Relaxed structures: P63/mmc MoSe2(0001) on I41/a BaWO4(001)

10 cells of MoSe2(0001) on 3 of BaWO4(001), with [1-100] along [100]; the film is strained by +1.7% and −2.2% in the plane and +0.4% along its normal. The learned potential PET-MAD placed the film on the substrate, for up to three pairs of terminations. DFT then relaxed up to 6 Å on each side of the interface, with the rest of the substrate held and the rest of the film rigid, and the same atoms of each slab alone.

The interface (18 Ba, 40 Mo, 72 O, 80 Se and 18 W atoms), relaxed in r2SCAN+rVV10:
228
Lattice="5.609 0 0 0 16.8271 0 0 0 57.6" pbc="T T F"
O 4.385 2.014 7.089
O 1.208 3.602 7.089
O 4.385 7.623 7.089
O 1.208 9.211 7.089
O 4.385 13.232 7.089
O 1.208 14.82 7.089
Ba 2.805 -0.002 8.009
Ba 2.805 5.607 8.009
Ba 2.805 11.217 8.009
W 5.605 2.802 8.094
W 5.605 8.411 8.094
W 5.605 14.021 8.094
O 0.81 1.493 9.028
O 4.795 4.106 9.039
O 0.81 7.102 9.028
O 4.795 9.715 9.039
O 0.81 12.711 9.028
O 4.795 15.324 9.039
O 3.533 1.507 10.165
O 2.076 4.098 10.163
O 3.533 7.116 10.165
O 2.076 9.707 10.163
O 3.533 12.725 10.165
O 2.076 15.316 10.163
Ba 0.001 0 11.151
W 2.805 2.803 11.153
Ba 0.001 5.609 11.151
W 2.805 8.412 11.153
Ba 0.001 11.218 11.151
W 2.805 14.021 11.153
O 1.509 2.088 12.15
O 4.1 3.521 12.15
O 1.509 7.697 12.15
O 4.1 9.13 12.15
O 1.509 13.306 12.15
O 4.1 14.739 12.15
O 4.1 0.717 13.29
O 1.509 4.892 13.29
O 4.1 6.326 13.29
O 1.509 10.501 13.29
O 4.1 11.935 13.29
O 1.509 16.11 13.29
W 2.804 0 14.29
Ba 0 2.804 14.29
W 2.804 5.609 14.29
Ba 0 8.414 14.29
W 2.804 11.218 14.29
Ba 0 14.023 14.29
O 2.088 1.295 15.29
O 3.521 4.314 15.29
O 2.088 6.904 15.29
O 3.521 9.923 15.29
O 2.088 12.514 15.29
O 3.521 15.532 15.29
O 4.892 1.295 16.43
O 0.717 4.314 16.43
O 4.892 6.904 16.43
O 0.717 9.923 16.43
O 4.892 12.514 16.43
O 0.717 15.532 16.43
W 0 0 17.43
Ba 2.804 2.804 17.43
W 0 5.609 17.43
Ba 2.804 8.414 17.43
W 0 11.218 17.43
Ba 2.804 14.023 17.43
O 1.295 0.717 18.43
O 4.314 4.892 18.43
O 1.295 6.326 18.43
O 4.314 10.501 18.43
O 1.295 11.935 18.43
O 4.314 16.11 18.43
O 4.314 2.088 19.571
O 1.295 3.521 19.571
O 4.314 7.697 19.571
O 1.295 9.13 19.571
O 4.314 13.306 19.571
O 1.295 14.739 19.571
Ba 2.806 5.604 20.538
Ba 2.808 0.008 20.562
W 5.608 2.808 20.574
W 0.004 8.41 20.572
Ba 2.806 11.211 20.55
W 0.001 14.025 20.571
O 0.737 1.52 21.569
O 4.879 4.099 21.57
O 0.77 7.144 21.572
O 4.906 9.719 21.562
O 0.757 12.751 21.567
O 4.899 15.327 21.568
O 3.682 7.131 22.542
O 1.984 4.135 22.642
O 3.641 12.738 22.594
O 3.627 1.526 22.664
O 2.07 9.76 22.727
O 2.05 15.374 22.717
W 2.806 2.839 23.585
W 2.921 8.406 23.561
W 2.858 14.018 23.588
Ba 0.005 0.011 23.731
Ba 0.024 5.648 23.739
Ba 0.028 11.243 23.715
O 1.593 2.065 24.609
O 4.005 3.637 24.609
O 1.772 7.574 24.609
O 4.211 9.1 24.551
O 1.657 13.213 24.605
O 4.117 14.719 24.612
Se 0.215 0.766 27.418
Se 3.025 2.447 27.418
Se 0.224 4.139 27.404
Se 3.018 5.823 27.399
Se 0.208 7.503 27.407
Se 3.01 9.185 27.415
Se 0.218 10.87 27.412
Se 3.031 12.553 27.41
Se 0.22 14.242 27.412
Se 3.014 15.927 27.413
Mo 2.103 0.775 29.077
Mo 4.905 2.458 29.066
Mo 2.106 4.137 29.064
Mo 4.903 5.822 29.065
Mo 2.095 7.503 29.064
Mo 4.898 9.181 29.063
Mo 2.106 10.87 29.07
Mo 4.909 12.559 29.069
Mo 2.102 14.235 29.068
Mo 4.902 15.912 29.073
Se 0.214 0.774 30.728
Se 3.026 2.46 30.732
Se 0.22 4.141 30.722
Se 3.02 5.821 30.723
Se 0.212 7.502 30.725
Se 3.019 9.183 30.729
Se 0.216 10.867 30.721
Se 3.026 12.553 30.729
Se 0.221 14.235 30.732
Se 3.02 15.915 30.733
Se 2.172 0.775 33.97
Se 4.976 2.458 33.97
Se 2.172 4.14 33.97
Se 4.976 5.823 33.97
Se 2.172 7.506 33.97
Se 4.976 9.189 33.97
Se 2.172 10.871 33.97
Se 4.976 12.554 33.97
Se 2.172 14.237 33.97
Se 4.976 15.919 33.97
Mo 0.288 0.775 35.632
Mo 3.092 2.458 35.632
Mo 0.288 4.14 35.632
Mo 3.092 5.823 35.632
Mo 0.288 7.506 35.632
Mo 3.092 9.189 35.632
Mo 0.288 10.871 35.632
Mo 3.092 12.554 35.632
Mo 0.288 14.237 35.632
Mo 3.092 15.919 35.632
Se 2.171 0.775 37.294
Se 4.976 2.458 37.294
Se 2.171 4.141 37.294
Se 4.976 5.824 37.294
Se 2.171 7.506 37.294
Se 4.976 9.189 37.294
Se 2.171 10.872 37.294
Se 4.976 12.554 37.294
Se 2.171 14.237 37.294
Se 4.976 15.92 37.294
Se 0.297 0.776 40.552
Se 3.102 2.458 40.552
Se 0.297 4.141 40.552
Se 3.102 5.824 40.552
Se 0.297 7.506 40.552
Se 3.102 9.189 40.552
Se 0.297 10.872 40.552
Se 3.102 12.555 40.552
Se 0.297 14.237 40.552
Se 3.102 15.92 40.552
Mo 2.181 0.775 42.212
Mo 4.986 2.458 42.212
Mo 2.181 4.141 42.212
Mo 4.986 5.823 42.212
Mo 2.181 7.506 42.212
Mo 4.986 9.189 42.212
Mo 2.181 10.871 42.212
Mo 4.986 12.554 42.212
Mo 2.181 14.237 42.212
Mo 4.986 15.919 42.212
Se 0.298 0.774 43.874
Se 3.103 2.457 43.874
Se 0.298 4.14 43.874
Se 3.103 5.823 43.874
Se 0.298 7.505 43.874
Se 3.103 9.188 43.874
Se 0.298 10.871 43.874
Se 3.103 12.553 43.874
Se 0.298 14.236 43.874
Se 3.103 15.919 43.874
Se 2.181 0.777 47.175
Se 4.985 2.46 47.175
Se 2.181 4.143 47.175
Se 4.985 5.826 47.175
Se 2.181 7.508 47.175
Se 4.985 9.191 47.175
Se 2.181 10.874 47.175
Se 4.985 12.556 47.175
Se 2.181 14.239 47.175
Se 4.985 15.922 47.175
Mo 0.295 0.778 48.827
Mo 3.1 2.461 48.827
Mo 0.295 4.144 48.827
Mo 3.1 5.827 48.827
Mo 0.295 7.509 48.827
Mo 3.1 9.192 48.827
Mo 0.295 10.875 48.827
Mo 3.1 12.557 48.827
Mo 0.295 14.24 48.827
Mo 3.1 15.923 48.827
Se 2.181 0.779 50.484
Se 4.986 2.462 50.484
Se 2.181 4.145 50.484
Se 4.986 5.827 50.484
Se 2.181 7.51 50.484
Se 4.986 9.193 50.484
Se 2.181 10.876 50.484
Se 4.986 12.558 50.484
Se 2.181 14.241 50.484
Se 4.986 15.924 50.484

The strained slab of P63/mmc MoSe2(0001) alone (40 Mo and 80 Se atoms), relaxed in r2SCAN+rVV10:
120
Lattice="5.609 0 0 0 16.8271 0 0 0 38.4" pbc="T T F"
Se 0.29 0.772 7.653
Se 3.095 2.455 7.653
Se 0.29 4.137 7.653
Se 3.095 5.82 7.653
Se 0.29 7.503 7.653
Se 3.095 9.185 7.653
Se 0.291 10.868 7.653
Se 3.095 12.551 7.653
Se 0.291 14.234 7.653
Se 3.095 15.916 7.653
Mo 2.174 0.772 9.311
Mo 4.979 2.454 9.311
Mo 2.174 4.137 9.311
Mo 4.979 5.82 9.311
Mo 2.175 7.502 9.311
Mo 4.979 9.185 9.311
Mo 2.175 10.868 9.311
Mo 4.979 12.551 9.311
Mo 2.175 14.233 9.311
Mo 4.979 15.916 9.311
Se 0.291 0.772 10.97
Se 3.095 2.454 10.97
Se 0.291 4.137 10.97
Se 3.095 5.82 10.97
Se 0.291 7.502 10.97
Se 3.095 9.185 10.97
Se 0.291 10.868 10.969
Se 3.095 12.551 10.969
Se 0.291 14.233 10.969
Se 3.095 15.916 10.969
Se 2.174 0.778 14.251
Se 4.978 2.461 14.251
Se 2.174 4.143 14.251
Se 4.978 5.826 14.251
Se 2.174 7.509 14.251
Se 4.978 9.192 14.251
Se 2.174 10.874 14.251
Se 4.978 12.557 14.251
Se 2.174 14.24 14.251
Se 4.978 15.922 14.251
Mo 0.29 0.778 15.912
Mo 3.094 2.461 15.912
Mo 0.29 4.143 15.912
Mo 3.094 5.826 15.912
Mo 0.29 7.509 15.912
Mo 3.094 9.192 15.912
Mo 0.29 10.874 15.912
Mo 3.094 12.557 15.912
Mo 0.29 14.24 15.912
Mo 3.094 15.922 15.912
Se 2.173 0.778 17.574
Se 4.978 2.461 17.574
Se 2.173 4.144 17.574
Se 4.978 5.827 17.574
Se 2.173 7.509 17.574
Se 4.978 9.192 17.574
Se 2.173 10.875 17.574
Se 4.978 12.557 17.574
Se 2.173 14.24 17.574
Se 4.978 15.923 17.574
Se 0.299 0.779 20.832
Se 3.104 2.461 20.832
Se 0.299 4.144 20.832
Se 3.104 5.827 20.832
Se 0.299 7.51 20.832
Se 3.104 9.192 20.832
Se 0.299 10.875 20.832
Se 3.104 12.558 20.832
Se 0.299 14.24 20.832
Se 3.104 15.923 20.832
Mo 2.183 0.778 22.493
Mo 4.987 2.461 22.493
Mo 2.183 4.144 22.493
Mo 4.987 5.826 22.493
Mo 2.183 7.509 22.493
Mo 4.987 9.192 22.493
Mo 2.183 10.874 22.493
Mo 4.987 12.557 22.493
Mo 2.183 14.24 22.493
Mo 4.987 15.922 22.493
Se 0.3 0.777 24.154
Se 3.105 2.46 24.154
Se 0.3 4.143 24.154
Se 3.105 5.826 24.154
Se 0.3 7.508 24.154
Se 3.105 9.191 24.154
Se 0.3 10.874 24.154
Se 3.105 12.556 24.154
Se 0.3 14.239 24.154
Se 3.105 15.922 24.154
Se 2.183 0.78 27.455
Se 4.987 2.463 27.455
Se 2.183 4.146 27.455
Se 4.987 5.829 27.455
Se 2.183 7.511 27.455
Se 4.987 9.194 27.455
Se 2.183 10.877 27.455
Se 4.987 12.559 27.455
Se 2.183 14.242 27.455
Se 4.987 15.925 27.455
Mo 0.297 0.781 29.108
Mo 3.102 2.464 29.108
Mo 0.297 4.147 29.108
Mo 3.102 5.83 29.108
Mo 0.297 7.512 29.108
Mo 3.102 9.195 29.108
Mo 0.297 10.878 29.108
Mo 3.102 12.56 29.108
Mo 0.297 14.243 29.108
Mo 3.102 15.926 29.108
Se 2.183 0.782 30.765
Se 4.987 2.465 30.765
Se 2.183 4.148 30.765
Se 4.987 5.83 30.765
Se 2.183 7.513 30.765
Se 4.987 9.196 30.765
Se 2.183 10.879 30.765
Se 4.987 12.561 30.765
Se 2.183 14.244 30.765
Se 4.987 15.927 30.765
